Relaxed structures from a DFT study of Al on Si's site at the I3 (T2) stacking fault on (0001) in Si (P63/mmc)

They can include metastable forms, forms that only their symmetry keeps from distorting, and reference structures, such as a clean host or a free molecule. Many lattices were held, and may come from another functional. Learned potentials proposed many of the starting structures, and made any amorphous part.

A periodic cell with the fault and a point defect at one site (1 Al and 239 Si atoms, charge -1), relaxed in r2SCAN:
240
Lattice="11.487 -6.632 0 0 13.264 0 0 0 31.6319" pbc="T T T"
Si 5.744 -3.318 0.023
Si 9.572 -3.316 0.023
Si 3.83 -0.001 0.024
Si 7.659 -0.001 0.021
Si 1.915 3.315 0.024
Si 5.744 3.315 0.025
Si 9.574 3.316 0.023
Si 0 6.632 0.023
Si 3.83 6.632 0.021
Si 7.659 6.632 0.023
Si 1.915 9.946 0.023
Si 0 13.263 0.021
Si 9.572 -3.316 2.391
Si 3.83 -0.001 2.393
Si 7.661 -0.002 2.388
Si 1.915 3.315 2.393
Si 5.745 3.315 2.393
Si 9.575 3.316 2.391
Si 0 6.632 2.391
Si 3.83 6.633 2.388
Si 7.66 6.632 2.391
Si 1.915 9.945 2.391
Si 5.745 9.945 2.391
Si -0.001 13.262 2.389
Si 7.659 -4.422 3.194
Si 11.486 -4.424 3.188
Si 5.748 -1.108 3.188
Si 9.574 -1.106 3.194
Si 3.83 2.21 3.195
Si 7.662 2.208 3.188
Si 1.916 5.529 3.188
Si 5.745 5.529 3.188
Si 9.573 5.526 3.194
Si 0.001 8.842 3.194
Si 3.83 8.842 3.194
Si 1.913 12.156 3.188
Si 7.66 -4.422 5.564
Si 11.484 -4.424 5.554
Si 5.748 -1.11 5.554
Si 9.572 -1.105 5.565
Si 3.83 2.21 5.563
Si 7.664 2.209 5.554
Si 1.914 5.53 5.554
Si 5.746 5.53 5.554
Si 9.576 5.527 5.565
Si 0.001 8.841 5.564
Si 3.831 8.839 5.565
Si 1.913 12.154 5.554
Si 3.83 -0.013 6.345
Si 1.905 3.321 6.345
Si 5.755 3.321 6.345
Si 5.745 -3.318 6.364
Si 9.573 -3.317 6.363
Si 0.004 0 6.365
Si 7.656 0.001 6.365
Si 9.574 3.315 6.363
Si 0.001 6.631 6.364
Si 3.83 6.628 6.365
Si 7.66 6.631 6.363
Si 1.916 9.946 6.363
Si 5.745 -3.313 8.734
Si 9.577 -3.319 8.734
Si 0.005 0.001 8.737
Si 3.83 0.004 8.705
Si 7.655 0.001 8.737
Si 1.92 3.312 8.705
Si 5.74 3.313 8.705
Si 9.57 3.313 8.734
Si 0.004 6.629 8.734
Si 3.83 6.626 8.737
Si 7.655 6.629 8.734
Si 1.915 9.951 8.734
Si 7.659 -4.423 9.531
Si 1.925 -1.102 9.533
Si 5.736 -1.102 9.534
Si 9.572 -1.106 9.53
Si 0.009 2.215 9.533
Si 3.83 2.21 9.468
Si 7.651 2.216 9.533
Si 1.915 5.516 9.533
Si 5.746 5.516 9.534
Si 9.575 5.527 9.53
Si 0.001 8.842 9.53
Si 3.83 8.84 9.529
Si 7.658 -4.422 11.903
Si 11.472 -4.405 11.909
Si 5.737 -1.128 11.91
Si 9.566 -1.102 11.903
Al 3.829 2.21 11.895
Si 7.674 2.227 11.91
Si 1.893 5.531 11.91
Si 5.766 5.531 11.91
Si 9.58 5.53 11.903
Si 0.001 8.842 11.903
Si 3.829 8.834 11.903
Si 1.922 12.136 11.909
Si 9.557 -3.313 12.689
Si 3.829 -0.054 12.711
Si 0.01 0.005 12.685
Si 7.648 0.005 12.685
Si 11.476 0.011 12.689
Si 1.869 3.342 12.712
Si 5.789 3.342 12.711
Si 9.589 3.319 12.689
Si 3.829 6.62 12.685
Si 7.669 6.643 12.689
Si 1.91 9.932 12.689
Si 5.749 9.931 12.689
Si 9.571 -3.313 15.043
Si 0.003 0.002 15.039
Si 3.829 -0.024 15.047
Si 7.655 0.002 15.039
Si 11.483 -0.001 15.043
Si 1.894 3.328 15.047
Si 5.764 3.328 15.047
Si 9.573 3.32 15.043
Si 3.829 6.628 15.039
Si 7.661 6.631 15.043
Si 1.917 9.945 15.043
Si 5.741 9.945 15.043
Si 9.574 -5.525 15.834
Si 7.655 -2.21 15.834
Si 1.92 1.108 15.828
Si 5.738 1.108 15.827
Si 9.571 1.107 15.834
Si 3.829 4.415 15.827
Si 1.913 7.735 15.834
Si 5.744 7.735 15.834
Si 0.002 11.054 15.834
Si 11.479 -2.207 15.856
Si 7.665 4.425 15.856
Si 3.829 11.045 15.856
Si 9.574 -5.525 18.208
Si 7.655 -2.21 18.208
Si 11.478 -2.206 18.221
Si 1.914 1.105 18.201
Si 5.743 1.106 18.201
Si 9.57 1.107 18.208
Si 3.828 4.421 18.201
Si 7.665 4.426 18.221
Si 1.913 7.735 18.208
Si 5.744 7.735 18.208
Si 3.828 11.044 18.221
Si 0.002 11.054 18.208
Si 9.567 -3.316 19.008
Si 0.002 0.001 19.002
Si 3.829 -0.001 18.999
Si 7.655 0.002 19.001
Si 11.484 0.004 19.008
Si 1.913 3.317 18.999
Si 5.744 3.317 18.999
Si 9.577 3.316 19.008
Si 3.829 6.63 19.001
Si 7.66 6.636 19.008
Si 1.912 9.944 19.008
Si 5.745 9.944 19.008
Si 3.828 0.001 21.35
Si 5.745 -3.318 21.357
Si 9.569 -3.317 21.357
Si 0 0 21.352
Si 7.657 0 21.352
Si 11.486 0.003 21.357
Si 1.914 3.316 21.35
Si 5.742 3.316 21.35
Si 9.574 3.315 21.357
Si 3.828 6.632 21.352
Si 7.658 6.635 21.357
Si 1.912 9.946 21.357
Si 1.914 -1.105 22.148
Si 5.742 -1.105 22.148
Si 9.571 -1.105 22.149
Si 0 2.211 22.148
Si 3.828 2.211 22.147
Si 7.657 2.211 22.148
Si 1.914 5.526 22.148
Si 5.743 5.526 22.148
Si 9.572 5.527 22.149
Si 3.828 8.842 22.149
Si 7.657 -4.421 22.156
Si -0.001 8.843 22.156
Si 7.658 -4.421 24.523
Si 1.915 -1.105 24.518
Si 5.743 -1.105 24.518
Si 9.572 -1.105 24.519
Si 0.001 2.211 24.518
Si 3.829 2.211 24.517
Si 7.658 2.211 24.518
Si 1.915 5.526 24.518
Si 5.743 5.526 24.518
Si 9.573 5.527 24.519
Si 0 8.843 24.523
Si 3.829 8.842 24.519
Si 5.743 -3.316 25.319
Si 9.573 -3.316 25.319
Si 0 0 25.318
Si 3.829 0 25.318
Si 7.657 0 25.318
Si 1.915 3.316 25.318
Si 5.743 3.316 25.318
Si 9.572 3.316 25.319
Si 0 6.631 25.319
Si 3.829 6.631 25.318
Si 7.658 6.631 25.319
Si 1.915 9.948 25.319
Si 5.744 -3.316 27.686
Si 9.573 -3.317 27.686
Si 0 0 27.686
Si 3.829 0 27.686
Si 7.658 0 27.686
Si 1.915 3.315 27.686
Si 5.744 3.315 27.686
Si 9.572 3.315 27.686
Si 0.001 6.631 27.686
Si 3.829 6.631 27.686
Si 7.658 6.631 27.686
Si 1.915 9.948 27.686
Si 7.658 -4.422 28.486
Si 1.915 -1.105 28.487
Si 5.744 -1.105 28.487
Si 9.573 -1.106 28.486
Si 0.001 2.21 28.487
Si 3.829 2.21 28.487
Si 7.658 2.21 28.487
Si 1.915 5.526 28.487
Si 5.744 5.526 28.487
Si 9.573 5.526 28.486
Si 0 8.842 28.486
Si 3.829 8.843 28.486
Si 7.659 -4.422 30.854
Si 1.916 -1.106 30.855
Si 5.744 -1.106 30.855
Si 9.574 -1.106 30.853
Si 0.001 2.21 30.855
Si 3.83 2.21 30.856
Si 7.659 2.21 30.855
Si 1.915 5.526 30.855
Si 5.745 5.526 30.855
Si 9.573 5.526 30.853
Si 0.001 8.842 30.854
Si 3.83 8.842 30.853

A periodic cell with the fault and a point defect at one site (1 Al and 239 Si atoms, charge -1), relaxed in r2SCAN:
240
Lattice="11.487 -6.632 0 0 13.264 0 0 0 31.6319" pbc="T T T"
Si 5.744 -3.317 0.027
Si 9.571 -3.316 0.027
Si 0.004 0.002 0.026
Si 3.83 -0.017 0.019
Si 7.655 0.002 0.026
Si 1.9 3.324 0.019
Si 5.758 3.324 0.019
Si 9.574 3.316 0.027
Si 0 6.633 0.027
Si 3.829 6.628 0.026
Si 7.658 6.633 0.027
Si 1.914 9.947 0.027
Si 9.555 -3.314 2.398
Si 3.829 -0.056 2.371
Si 0.011 0.005 2.399
Si 7.648 0.006 2.399
Si 11.476 0.014 2.398
Si 1.866 3.344 2.371
Si 5.792 3.344 2.371
Si 9.591 3.319 2.398
Si 3.829 6.62 2.399
Si 7.669 6.646 2.398
Si 1.907 9.931 2.398
Si 5.751 9.931 2.398
Si 7.659 -4.421 3.191
Si 11.471 -4.405 3.178
Si 5.737 -1.128 3.178
Si 9.566 -1.101 3.184
Al 3.829 2.211 3.191
Si 7.674 2.228 3.178
Si 1.893 5.532 3.178
Si 5.766 5.532 3.179
Si 9.58 5.531 3.184
Si 0 8.842 3.191
Si 3.829 8.835 3.184
Si 1.922 12.136 3.178
Si 7.658 -4.421 5.56
Si 1.924 -1.101 5.553
Si 5.734 -1.1 5.553
Si 9.572 -1.104 5.557
Si 0.008 2.217 5.553
Si 3.829 2.211 5.616
Si 7.65 2.217 5.553
Si 1.914 5.516 5.553
Si 5.744 5.517 5.553
Si 9.574 5.528 5.557
Si 0 8.843 5.56
Si 3.829 8.841 5.557
Si 0.004 0.003 6.35
Si 7.654 0.002 6.349
Si 3.828 6.628 6.35
Si 5.743 -3.311 6.353
Si 9.576 -3.318 6.354
Si 3.829 0.005 6.382
Si 1.919 3.313 6.382
Si 5.739 3.313 6.382
Si 9.568 3.315 6.354
Si 0.004 6.63 6.354
Si 7.654 6.63 6.354
Si 1.915 9.953 6.354
Si 5.743 -3.316 8.724
Si 9.572 -3.316 8.724
Si 0.002 0.001 8.722
Si 3.829 -0.011 8.742
Si 7.656 0.001 8.722
Si 1.904 3.322 8.742
Si 5.753 3.321 8.742
Si 9.572 3.316 8.724
Si -0.001 6.632 8.724
Si 3.829 6.629 8.722
Si 7.658 6.632 8.724
Si 1.915 9.948 8.724
Si 7.658 -4.421 9.523
Si 11.483 -4.422 9.533
Si 5.747 -1.108 9.533
Si 9.571 -1.104 9.523
Si 3.829 2.211 9.525
Si 7.662 2.21 9.533
Si 1.913 5.531 9.533
Si 5.744 5.531 9.533
Si 9.574 5.528 9.523
Si 0 8.843 9.523
Si 3.829 8.841 9.523
Si 1.911 12.156 9.533
Si 7.658 -4.422 11.894
Si 11.484 -4.423 11.901
Si 5.746 -1.107 11.901
Si 9.573 -1.105 11.894
Si 3.829 2.211 11.894
Si 7.661 2.209 11.901
Si 1.915 5.53 11.901
Si 5.743 5.53 11.901
Si 9.573 5.527 11.894
Si 0 8.843 11.894
Si 3.829 8.843 11.894
Si 1.912 12.157 11.901
Si 9.571 -3.316 12.692
Si 3.829 0 12.691
Si 7.66 -0.001 12.696
Si 11.486 0.001 12.693
Si 1.914 3.316 12.691
Si 5.743 3.316 12.691
Si 9.574 3.316 12.692
Si 3.829 6.634 12.696
Si 7.659 6.633 12.692
Si 11.485 6.631 12.696
Si 1.914 9.946 12.692
Si 5.744 9.946 12.693
Si 5.744 -3.317 15.043
Si 9.572 -3.315 15.043
Si 0 0 15.045
Si 3.829 0 15.041
Si 7.659 0 15.045
Si 1.915 3.316 15.041
Si 5.744 3.316 15.042
Si 9.574 3.317 15.043
Si -0.001 6.633 15.043
Si 3.829 6.633 15.045
Si 7.659 6.633 15.043
Si 1.915 9.947 15.043
Si 9.573 -5.526 15.839
Si 3.829 -2.211 15.837
Si 7.658 -2.211 15.84
Si 1.915 1.106 15.837
Si 5.743 1.105 15.837
Si 9.573 1.106 15.839
Si 0 4.421 15.837
Si 3.829 4.421 15.837
Si 7.658 4.421 15.837
Si 1.914 7.737 15.839
Si 5.744 7.737 15.839
Si 0.001 11.053 15.839
Si 9.573 -5.526 18.21
Si 3.829 -2.211 18.209
Si 7.658 -2.211 18.211
Si 1.915 1.106 18.208
Si 5.744 1.106 18.209
Si 9.573 1.106 18.21
Si 0 4.421 18.209
Si 3.829 4.421 18.209
Si 7.658 4.422 18.209
Si 1.915 7.737 18.21
Si 5.744 7.737 18.21
Si 0.001 11.053 18.21
Si 5.744 -3.316 19.005
Si 9.573 -3.316 19.005
Si 0.001 0 19.005
Si 3.829 0 19.004
Si 7.658 0 19.005
Si 1.915 3.316 19.004
Si 5.744 3.316 19.004
Si 9.573 3.316 19.005
Si 0 6.632 19.005
Si 3.829 6.632 19.005
Si 7.659 6.632 19.005
Si 1.915 9.948 19.005
Si 5.743 -3.316 21.355
Si 9.573 -3.316 21.355
Si 0.001 0 21.355
Si 3.829 0 21.354
Si 7.657 0 21.355
Si 1.915 3.316 21.354
Si 5.743 3.316 21.355
Si 9.572 3.316 21.354
Si 0 6.631 21.355
Si 3.829 6.631 21.355
Si 7.658 6.632 21.355
Si 1.915 9.948 21.354
Si 7.658 -4.421 22.15
Si 9.572 -1.105 22.149
Si 9.573 5.527 22.149
Si 0 8.843 22.149
Si 3.829 8.842 22.149
Si 1.915 -1.105 22.151
Si 5.743 -1.105 22.151
Si 0.001 2.211 22.151
Si 3.829 2.211 22.151
Si 7.658 2.211 22.151
Si 1.914 5.526 22.151
Si 5.744 5.526 22.151
Si 7.659 -4.421 24.519
Si 1.916 -1.106 24.521
Si 5.743 -1.105 24.521
Si 9.573 -1.105 24.518
Si 0.001 2.211 24.521
Si 3.83 2.21 24.521
Si 7.658 2.211 24.521
Si 1.915 5.526 24.521
Si 5.745 5.526 24.521
Si 9.573 5.527 24.518
Si 0.001 8.843 24.519
Si 3.83 8.843 24.518
Si 5.744 -3.317 25.319
Si 9.572 -3.316 25.319
Si 0 -0.001 25.318
Si 3.829 0 25.323
Si 7.659 -0.001 25.318
Si 1.915 3.315 25.323
Si 5.743 3.315 25.323
Si 9.574 3.316 25.319
Si -0.001 6.632 25.319
Si 3.829 6.632 25.318
Si 7.659 6.632 25.319
Si 1.915 9.947 25.319
Si 9.572 -3.315 27.687
Si 3.83 0.001 27.692
Si 7.661 -0.001 27.685
Si 1.917 3.314 27.692
Si 5.742 3.315 27.692
Si 9.574 3.317 27.687
Si -0.001 6.632 27.687
Si 3.829 6.634 27.685
Si 7.659 6.633 27.687
Si 11.485 6.63 27.685
Si 1.915 9.946 27.687
Si 5.744 9.946 27.687
Si 7.659 -4.421 28.488
Si 11.484 -4.423 28.484
Si 5.748 -1.107 28.484
Si 9.574 -1.105 28.491
Si 3.83 2.21 28.503
Si 7.662 2.209 28.484
Si 1.915 5.53 28.484
Si 5.744 5.53 28.484
Si 9.573 5.527 28.491
Si 0.001 8.843 28.488
Si 3.83 8.843 28.491
Si 1.912 12.157 28.484
Si 11.485 -4.421 30.85
Si 5.745 -1.108 30.85
Si 1.913 5.528 30.85
Si 7.659 -4.421 30.858
Si 9.571 -1.104 30.861
Si 3.829 2.21 30.875
Si 7.662 2.212 30.85
Si 5.746 5.528 30.85
Si 9.575 5.528 30.861
Si 0.001 8.843 30.858
Si 3.829 8.84 30.861
Si 1.915 12.156 30.85

A periodic cell with the fault and a point defect at one site (1 Al and 239 Si atoms, charge -1), relaxed in r2SCAN:
240
Lattice="11.487 -6.632 0 0 13.264 0 0 0 31.6319" pbc="T T T"
Si 5.75 -3.321 0.016
Si 9.579 -3.294 0.01
Al 0 0 0.023
Si 3.845 -0.018 0.01
Si 7.658 -0.001 0.022
Si 1.908 3.339 0.01
Si 5.736 3.311 0.016
Si 9.549 3.31 0.01
Si 0 6.64 0.016
Si 3.829 6.631 0.022
Si 7.641 6.615 0.01
Si 1.937 9.943 0.01
Si 5.745 -3.317 2.388
Si 9.581 -3.32 2.385
Si 0 0 2.448
Si 3.821 -0.006 2.385
Si 7.658 0 2.391
Si 1.906 3.312 2.385
Si 5.742 3.315 2.388
Si 9.572 3.327 2.384
Si 0 6.634 2.388
Si 3.829 6.632 2.391
Si 7.666 6.626 2.384
Si 1.915 9.958 2.384
Si 7.662 -4.424 3.182
Si 1.91 -1.103 3.213
Si 5.74 -1.104 3.185
Si 9.573 -1.11 3.185
Si 0 2.206 3.214
Si 3.825 2.209 3.181
Si 7.662 2.214 3.185
Si 1.914 5.523 3.185
Si 5.748 5.529 3.185
Si 9.577 5.53 3.214
Si 0 8.847 3.182
Si 3.825 8.845 3.185
Si 7.661 -4.422 5.554
Si 1.925 -1.11 5.574
Si 5.744 -1.106 5.556
Si 9.573 -1.104 5.556
Si 0.001 2.223 5.574
Si 3.827 2.21 5.554
Si 7.658 2.211 5.556
Si 1.914 5.528 5.556
Si 5.744 5.526 5.556
Si 9.563 5.522 5.574
Si 0 8.846 5.554
Si 3.83 8.843 5.556
Si 5.745 -3.317 6.355
Si 9.57 -3.313 6.365
Si 0 0.001 6.357
Si 3.833 0.001 6.365
Si 7.658 0 6.355
Si 1.918 3.32 6.365
Si 5.742 3.315 6.355
Si 9.571 3.312 6.365
Si 0 6.635 6.355
Si 3.829 6.632 6.355
Si 7.654 6.633 6.365
Si 1.916 9.944 6.365
Si 5.744 -3.316 8.725
Si 9.57 -3.314 8.731
Si 0 0 8.725
Si 3.832 0.002 8.731
Si 7.658 0 8.725
Si 1.918 3.318 8.731
Si 5.744 3.316 8.725
Si 9.573 3.313 8.731
Si 0 6.632 8.725
Si 3.829 6.632 8.725
Si 7.655 6.634 8.731
Si 1.915 9.945 8.731
Si 7.657 -4.42 9.531
Si 1.915 -1.105 9.526
Si 5.745 -1.106 9.528
Si 9.573 -1.103 9.528
Si 0.001 2.211 9.526
Si 3.831 2.212 9.531
Si 7.657 2.21 9.528
Si 1.915 5.529 9.528
Si 5.742 5.526 9.528
Si 9.573 5.527 9.526
Si 0 8.841 9.531
Si 3.831 8.842 9.528
Si 7.658 -4.421 11.9
Si 1.915 -1.105 11.896
Si 5.745 -1.106 11.898
Si 9.573 -1.104 11.897
Si 0 2.211 11.896
Si 3.83 2.211 11.9
Si 7.657 2.211 11.898
Si 1.915 5.528 11.898
Si 5.743 5.526 11.898
Si 9.573 5.527 11.896
Si 0 8.842 11.9
Si 3.83 8.843 11.898
Si 5.744 -3.316 12.695
Si 9.573 -3.315 12.692
Si 0 0 12.692
Si 3.829 0 12.692
Si 7.658 0 12.693
Si 1.914 3.317 12.692
Si 5.744 3.316 12.695
Si 9.572 3.316 12.692
Si 0 6.632 12.695
Si 3.829 6.632 12.694
Si 7.658 6.632 12.692
Si 1.915 9.948 12.692
Si 5.744 -3.316 15.045
Si 9.573 -3.316 15.042
Si 0.001 0 15.042
Si 3.83 0 15.043
Si 7.659 0 15.043
Si 1.915 3.316 15.042
Si 5.744 3.317 15.045
Si 9.573 3.317 15.042
Si 0.001 6.632 15.044
Si 3.83 6.632 15.044
Si 7.659 6.632 15.042
Si 1.915 9.949 15.042
Si 9.573 -5.526 15.837
Si 3.829 -2.21 15.839
Si 7.659 -2.21 15.838
Si 1.915 1.106 15.838
Si 5.744 1.105 15.838
Si 9.573 1.106 15.838
Si 0 4.421 15.838
Si 3.829 4.422 15.838
Si 7.659 4.422 15.838
Si 1.915 7.738 15.838
Si 5.744 7.737 15.838
Si 0 11.054 15.838
Si 9.573 -5.527 18.209
Si 3.829 -2.21 18.21
Si 7.659 -2.211 18.21
Si 1.915 1.106 18.209
Si 5.744 1.106 18.21
Si 9.573 1.106 18.209
Si 0.001 4.421 18.209
Si 3.829 4.422 18.21
Si 7.659 4.422 18.209
Si 1.915 7.738 18.21
Si 5.744 7.737 18.21
Si 0 11.054 18.209
Si 5.744 -3.315 19.003
Si 9.574 -3.316 19.005
Si 0.001 0 19.005
Si 3.829 0 19.005
Si 7.659 0 19.004
Si 1.915 3.316 19.005
Si 5.744 3.317 19.004
Si 9.573 3.317 19.005
Si 0.001 6.632 19.003
Si 3.83 6.633 19.004
Si 7.659 6.632 19.005
Si 1.915 9.949 19.005
Si 5.744 -3.316 21.353
Si 9.573 -3.316 21.355
Si 0 0 21.356
Si 3.829 0 21.356
Si 7.658 0 21.354
Si 1.914 3.316 21.356
Si 5.744 3.316 21.353
Si 9.572 3.317 21.356
Si 0 6.632 21.353
Si 3.829 6.632 21.354
Si 7.659 6.632 21.356
Si 1.915 9.949 21.356
Si 7.658 -4.421 22.148
Si 5.744 -1.106 22.149
Si 9.573 -1.104 22.149
Si 3.83 2.211 22.148
Si 7.658 2.211 22.149
Si 1.915 5.528 22.149
Si 5.743 5.526 22.15
Si 0 8.842 22.148
Si 3.83 8.843 22.149
Si 1.914 -1.105 22.153
Si 0 2.21 22.153
Si 9.573 5.527 22.154
Si 7.656 -4.42 24.517
Si 1.913 -1.105 24.524
Si 5.745 -1.106 24.519
Si 9.573 -1.103 24.519
Si 0 2.209 24.524
Si 3.831 2.212 24.517
Si 7.657 2.21 24.519
Si 1.915 5.528 24.519
Si 5.743 5.526 24.519
Si 9.575 5.528 24.524
Si 0.001 8.84 24.517
Si 3.831 8.842 24.519
Si 5.743 -3.316 25.322
Si 9.569 -3.314 25.316
Si 0.001 0 25.334
Si 3.832 0.002 25.315
Si 7.658 0 25.32
Si 1.918 3.318 25.316
Si 5.744 3.316 25.322
Si 9.573 3.312 25.316
Si 0 6.632 25.322
Si 3.829 6.632 25.32
Si 7.655 6.634 25.316
Si 1.915 9.944 25.315
Si 5.745 -3.318 27.693
Si 9.572 -3.314 27.681
Si 0 0 27.706
Si 3.832 -0.001 27.681
Si 7.658 0 27.689
Si 1.915 3.318 27.681
Si 5.741 3.314 27.692
Si 9.571 3.314 27.681
Si 0 6.634 27.693
Si 3.829 6.631 27.689
Si 7.656 6.631 27.681
Si 1.917 9.946 27.681
Si 7.662 -4.424 28.489
Si 1.929 -1.114 28.482
Si 5.745 -1.105 28.49
Si 9.572 -1.105 28.49
Si 0 2.227 28.482
Si 3.826 2.208 28.489
Si 7.658 2.209 28.49
Si 1.915 5.527 28.49
Si 5.743 5.527 28.49
Si 9.559 5.518 28.482
Si 0 8.847 28.489
Si 3.829 8.841 28.49
Si 1.963 -1.133 30.835
Si 0 2.267 30.835
Si 9.524 5.499 30.835
Si 7.668 -4.427 30.862
Si 5.762 -1.109 30.861
Si 9.566 -1.089 30.861
Si 3.818 2.204 30.862
Si 7.647 2.196 30.861
Si 1.921 5.544 30.861
Si 5.726 5.524 30.861
Si 3.84 8.828 30.861
Si 0 8.855 30.862
